Relaxed structures from a DFT study of the aqueous equilibrium [Cd(H2O)7]²⁺ + C4H4O6²⁻ ⇌ [Cd(C4H4O6)(H2O)5] + 2 H2O; ligand, in any protonation state: L-tartrate

They can include metastable forms and fragments. Learned potentials proposed many of the starting structures.

A dissolved species (4 C, 1 Cd, 14 H and 11 O atoms, singlet), relaxed in B3LYP-D4 in a continuum of water:
30
pbc="F F F"
Cd 1.687 -0.854 -0.029
O -0.485 -1.272 0.668
C -1.368 -1.06 -0.216
O -1.387 -1.568 -1.363
C -2.495 -0.075 0.135
O -3.228 0.272 -1.026
C -1.951 1.169 0.844
O -0.885 1.78 0.115
C -3.061 2.221 1.084
O -2.845 3.358 0.581
O -4.059 1.869 1.754
H -3.152 -0.593 0.859
H -1.576 0.852 1.83
O 3.863 -0.548 -0.781
O 0.986 0.741 -1.648
O 2.605 -2.252 1.595
O 1.475 1.022 1.371
O 1.143 -2.509 -1.597
H 4.53 -0.661 -0.083
H 0.22 1.177 -1.208
H 1.929 -2.838 1.976
H 0.675 1.476 1.013
H 0.173 -2.307 -1.676
H -2.911 -0.323 -1.731
H -1.199 2.701 -0.033
H 2.203 1.653 1.259
H 0.618 0.305 -2.433
H 1.526 -2.329 -2.471
H 2.953 -1.748 2.351
H 4.016 0.341 -1.141

A dissolved species (4 C, 1 Cd, 12 H and 10 O atoms, singlet), relaxed in B3LYP-D4 in a continuum of water:
27
pbc="F F F"
Cd -1.04 -0.426 0.461
O 0.231 3.101 0.006
C 1.342 2.551 -0.255
O 2.471 2.992 0.042
C 1.302 1.235 -1.072
O -0.037 0.806 -1.336
C 2.055 0.091 -0.398
O 1.336 -0.293 0.777
C 2.311 -1.107 -1.347
O 2.912 -0.858 -2.412
O 1.937 -2.251 -0.949
H 1.814 1.448 -2.024
H 3.048 0.474 -0.113
O -0.613 -2.543 -0.315
O -1.546 1.644 1.32
O -3.083 -0.431 -0.654
O -1.434 -1.312 2.577
H -0.586 1.604 -1.432
H 1.624 -1.191 1.02
H -1.097 -2.74 -1.132
H 0.354 -2.507 -0.571
H -1.336 1.708 2.265
H -0.905 2.256 0.855
H -3.552 -1.278 -0.579
H -3.695 0.231 -0.292
H -1.592 -2.27 2.554
H -2.22 -0.934 3.005

A dissolved species (4 C, 1 Cd, 10 H and 9 O atoms, singlet), relaxed in B3LYP-D4 in a continuum of water:
24
pbc="F F F"
Cd -0.462 -1.134 -0.387
O 0.313 -1.539 1.717
C 0.64 -0.486 2.362
O 1.36 -0.459 3.373
C 0.125 0.857 1.797
O -1.124 0.585 1.154
C 1.156 1.415 0.796
O 1.471 0.396 -0.154
C 0.624 2.681 0.077
O 0.413 3.689 0.783
O 0.444 2.577 -1.172
H -0.009 1.573 2.618
H 2.062 1.695 1.359
O -1.05 0.41 -2.008
O 0.747 -2.682 -1.591
O -2.451 -2.29 -0.477
H -0.528 1.229 -1.799
H -2.645 -2.647 -1.36
H 0.481 -2.724 -2.525
H -1.548 1.405 0.854
H 1.697 -2.476 -1.607
H 1.524 0.84 -1.022
H -0.782 0.148 -2.903
H -2.459 -3.061 0.115

A dissolved species (4 C, 1 Cd, 12 H and 10 O atoms, singlet), relaxed in B3LYP-D4 in a continuum of water:
27
pbc="F F F"
Cd -1.052 -0.419 0.393
O 0.174 3.128 -0.023
C 1.299 2.597 -0.261
O 2.414 3.056 0.06
C 1.298 1.283 -1.082
O -0.029 0.834 -1.375
C 2.055 0.15 -0.395
O 1.317 -0.255 0.761
C 2.352 -1.04 -1.343
O 2.979 -0.778 -2.39
O 1.981 -2.19 -0.961
H 1.826 1.507 -2.023
H 3.034 0.549 -0.087
O -0.607 -2.488 -0.495
O -1.583 1.633 1.279
O -3.085 -0.404 -0.739
O -1.499 -1.363 2.474
H -0.589 1.623 -1.478
H 1.601 -1.159 0.987
H 0.383 -2.469 -0.643
H -0.771 -3.197 0.147
H -1.363 1.687 2.222
H -0.953 2.258 0.816
H -3.422 -1.297 -0.92
H -3.792 0.041 -0.243
H -2.28 -0.973 2.902
H -1.69 -2.314 2.417

A dissolved species (4 C, 1 Cd, 8 H and 8 O atoms, singlet), relaxed in B3LYP-D4 in a continuum of water:
21
pbc="F F F"
Cd -0.845 -1.001 0.745
O 0.388 -1.112 -1.117
C 1.264 -0.246 -1.453
O 2.393 -0.516 -1.897
C 0.893 1.255 -1.369
O 2.008 2.047 -1.706
C 0.314 1.735 -0.007
O -1.031 1.288 0.166
C 1.143 1.247 1.198
O 0.753 0.181 1.789
O 2.155 1.896 1.506
H 0.083 1.406 -2.109
H 0.341 2.834 -0.022
O -3.09 -1.278 0.755
O -0.592 -2.975 1.875
H 0.297 -3.053 2.261
H -3.548 -0.715 0.108
H 2.704 1.413 -1.971
H -1.57 1.534 -0.604
H -0.689 -3.753 1.3
H -3.37 -2.187 0.553

A dissolved species (4 C, 1 Cd, 8 H and 8 O atoms, singlet), relaxed in B3LYP-D4 in a continuum of water:
21
pbc="F F F"
Cd 1.268 0.243 -0.667
O -0.496 -0.775 -1.607
C -1.604 -0.669 -0.974
O -2.62 -1.342 -1.211
C -1.667 0.351 0.186
O -0.702 1.396 0.033
C -1.433 -0.295 1.574
O -2.6 -0.975 1.975
C -0.208 -1.236 1.688
O 0.922 -0.825 1.262
O -0.399 -2.33 2.248
H -2.677 0.785 0.206
H -1.225 0.549 2.259
O 2.935 -0.904 -1.728
O 2.505 2.139 -0.623
H -0.996 2.008 -0.662
H -2.29 -1.837 2.319
H 2.678 -1.197 -2.619
H 3.749 -0.389 -1.851
H 2.859 2.392 -1.492
H 2 2.91 -0.315

A dissolved species (4 C, 1 Cd, 12 H and 10 O atoms, singlet), relaxed in B3LYP-D4 in a continuum of water:
27
pbc="F F F"
Cd 0.088 -0.783 1.258
O -1.764 0.251 0.516
C -1.89 0.543 -0.711
O -2.848 1.199 -1.182
C -0.829 0.054 -1.727
O 0.297 -0.567 -1.116
C -0.357 1.206 -2.661
O -1.429 1.748 -3.393
C 0.453 2.252 -1.854
O 1.444 1.755 -1.209
O 0.126 3.45 -1.862
H -1.336 -0.697 -2.355
H 0.348 0.759 -3.38
O -0.225 -0.772 3.563
O -0.944 -2.893 1.165
O 1.186 1.293 1.458
O 2.119 -1.931 1.257
H 1.353 1.602 0.532
H -0.472 -3.564 1.684
H 2.663 -1.688 0.49
H -0.044 -1.634 3.972
H -2.19 1.794 -2.771
H 0.363 -0.146 4.017
H 2.061 1.219 1.871
H -1.844 -2.878 1.529
H 1.009 0.136 -1.121
H 2.663 -1.707 2.031

A dissolved species (4 C, 1 Cd, 14 H and 11 O atoms, singlet), relaxed in B3LYP-D4 in a continuum of water:
30
pbc="F F F"
Cd 0.602 1.093 -0.165
O 2.128 -0.684 0.061
C 1.731 -1.882 -0.073
O 2.35 -2.898 0.304
C 0.359 -2.098 -0.739
O -0.001 -0.882 -1.389
C -0.681 -2.558 0.306
O -0.625 -1.79 1.504
C -2.105 -2.466 -0.295
O -2.84 -1.555 0.188
O -2.402 -3.257 -1.214
H 0.462 -2.9 -1.486
H -0.465 -3.612 0.54
O 2.76 2.146 -0.154
O -1.798 1.049 -0.049
O 0.546 0.626 2.163
O 0.518 1.976 -2.353
O 0.11 3.378 0.475
H -0.795 -0.989 -1.935
H -1.513 -1.382 1.572
H 2.812 2.89 0.467
H 3.398 1.493 0.178
H -2.164 0.138 0.052
H -2.122 1.541 0.721
H -0.175 1.101 2.606
H 0.229 -0.304 2.08
H 0.594 2.944 -2.346
H -0.336 1.795 -2.78
H -0.829 3.579 0.335
H 0.25 3.509 1.427

A dissolved species (4 C, 1 Cd, 10 H and 9 O atoms, singlet), relaxed in B3LYP-D4 in a continuum of water:
24
pbc="F F F"
Cd -1.111 0.381 -0.505
O -0.603 0.645 1.707
C 0.623 0.523 2.039
O 1.042 0.451 3.208
C 1.659 0.415 0.902
O 1.147 1.102 -0.24
C 2.01 -1.061 0.561
O 2.907 -1.565 1.524
C 0.795 -2.01 0.42
O -0.134 -1.687 -0.386
O 0.831 -3.061 1.09
H 2.591 0.894 1.235
H 2.498 -1.036 -0.432
O -2.164 2.463 -0.601
O -1.041 0.42 -2.836
O -3.206 -0.639 -0.453
H -3.169 -1.49 0.015
H -0.543 -0.335 -3.19
H -2.354 2.75 -1.51
H 2.516 -2.413 1.816
H -3.864 -0.114 0.031
H 1.753 1 -0.992
H -1.604 3.163 -0.227
H -0.58 1.205 -3.176

A dissolved species (4 C, 1 Cd, 12 H and 10 O atoms, singlet), relaxed in B3LYP-D4 in a continuum of water:
27
pbc="F F F"
Cd 0.113 1.042 -0.246
O 2.048 0.535 0.9
C 2.22 -0.695 1.185
O 3.015 -1.134 2.036
C 1.323 -1.705 0.44
O 1.04 -1.144 -0.843
C 0.032 -1.922 1.252
O -0.559 -0.651 1.516
C -0.967 -2.841 0.506
O -0.618 -4.023 0.308
O -2.059 -2.304 0.155
H 1.853 -2.661 0.339
H 0.305 -2.415 2.2
O 1.078 3.226 -0.003
O 0.613 1.535 -2.499
O -1.785 0.04 -1.28
O -1.511 2.206 0.997
H -0.06 1.164 -3.093
H 2.041 3.178 -0.116
H -2.401 1.842 0.863
H -1.968 -0.802 -0.792
H 0.544 -1.772 -1.392
H -1.515 -0.759 1.353
H -1.58 3.144 0.756
H 0.61 2.49 -2.677
H 0.778 3.85 -0.683
H -2.588 0.576 -1.181

A dissolved species with 12 outer waters (4 C, 1 Cd, 38 H and 23 O atoms, singlet), relaxed in B3LYP-D4 in a continuum of water:
66
pbc="F F F"
Cd 1.087 -0.07 -0.31
O 2.512 -1.931 0.203
C 2.036 -3.099 0.372
O 2.657 -4.068 0.847
C 0.563 -3.304 -0.027
O 0.146 -2.202 -0.807
C -0.286 -3.494 1.255
O 0.009 -2.513 2.245
C -1.787 -3.416 0.912
O -2.363 -2.351 1.29
O -2.311 -4.359 0.281
H 0.495 -4.233 -0.614
H -0.065 -4.495 1.657
O 3.242 0.811 -0.86
O -1.353 -0.027 0.01
O 1.168 -0.009 2.065
O 0.703 0.614 -2.515
O 0.694 2.27 0.262
H -0.599 -2.42 -1.436
H -0.832 -2.022 2.354
H 3.312 1.681 -0.416
H 3.938 0.269 -0.427
H -1.622 -0.882 0.409
H -1.861 0.641 0.513
H 0.431 0.57 2.364
H 0.893 -0.934 2.253
H 0.815 1.594 -2.515
H -0.256 0.48 -2.708
H 0.43 2.79 -0.526
H 0.013 2.344 0.965
O -0.829 1.903 2.54
H -1.766 1.782 2.266
H -0.843 2.512 3.294
O -2.787 3.055 -1.019
H -2.84 4.019 -0.928
H -1.851 2.878 -1.205
O -4.199 -3.262 -1.367
H -4.466 -2.436 -0.922
H -3.646 -3.727 -0.691
O 4.851 -0.831 0.699
H 5.649 -1.337 0.487
H 4.076 -1.443 0.571
O -1.779 -2.586 -2.618
H -1.91 -1.632 -2.814
H -2.642 -2.857 -2.227
O 3.204 3.118 0.901
H 2.245 2.909 0.796
H 3.524 2.438 1.543
O 3.345 4.305 -1.621
H 3.472 3.905 -0.732
H 4.032 3.903 -2.175
O -4.513 -0.874 0.539
H -5.304 -1.103 1.05
H -3.807 -1.49 0.86
O -3.28 1.573 1.282
H -3.253 2.143 0.479
H -3.824 0.785 1.049
O 3.763 0.96 2.575
H 2.85 0.604 2.496
H 4.291 0.354 2.013
O 0.848 3.36 -2.234
H 1.75 3.745 -2.093
H 0.386 3.959 -2.839
O -1.987 0.163 -2.606
H -2.656 0.828 -2.825
H -1.916 0.146 -1.618

A dissolved species with 12 outer waters (4 C, 1 Cd, 34 H and 21 O atoms, singlet), relaxed in B3LYP-D4 in a continuum of water:
60
pbc="F F F"
Cd -0.174 1.19 -0.924
O -0.016 1.816 1.285
C 1.007 1.326 1.863
O 1.045 0.98 3.059
C 2.257 1.105 0.994
O 2.056 1.711 -0.272
C 2.604 -0.398 0.829
O 3.409 -0.828 1.908
C 1.391 -1.309 0.627
O 0.516 -0.936 -0.209
O 1.355 -2.382 1.273
H 3.111 1.573 1.508
H 3.176 -0.474 -0.113
O -0.729 3.184 -1.943
O -0.346 0.318 -3.078
O -2.451 0.665 -0.588
H -2.593 -0.316 -0.586
H -0.481 -0.655 -2.976
H -1.502 2.94 -2.494
H 3.129 -1.737 2.126
H -2.802 0.964 0.29
H 2.907 1.651 -0.79
H -1.064 3.861 -1.291
H -1.205 0.676 -3.388
O -1.585 5.005 -0.163
H -1.758 4.535 0.696
H -2.431 5.405 -0.413
O -1.613 -0.148 3.383
H -1.528 -0.995 2.879
H -0.728 0.271 3.333
O 0.541 -4.711 -2.552
H 0.605 -4.836 -1.571
H -0.034 -5.427 -2.861
O 5.781 0.089 0.658
H 5.091 -0.3 1.237
H 6.318 0.641 1.246
O -2.793 1.693 -3.138
H -3.648 1.763 -3.587
H -2.973 1.334 -2.239
O -0.669 -2.267 -2.228
H -0.154 -1.944 -1.45
H -0.269 -3.14 -2.462
O 4.498 1.533 -1.352
H 4.979 1.019 -0.657
H 4.565 0.992 -2.154
O -2.738 -2.044 -0.512
H -3.586 -2.449 -0.749
H -2.1 -2.283 -1.232
O -1.846 3.62 2.154
H -2.608 3.003 2.133
H -1.099 3.006 1.956
O -1.453 -2.511 1.951
H -0.507 -2.569 1.71
H -1.92 -2.379 1.097
O 0.707 -4.859 0.184
H 0.9 -3.962 0.541
H -0.163 -5.083 0.55
O -3.362 1.299 1.902
H -2.758 0.759 2.483
H -4.263 1.016 2.117
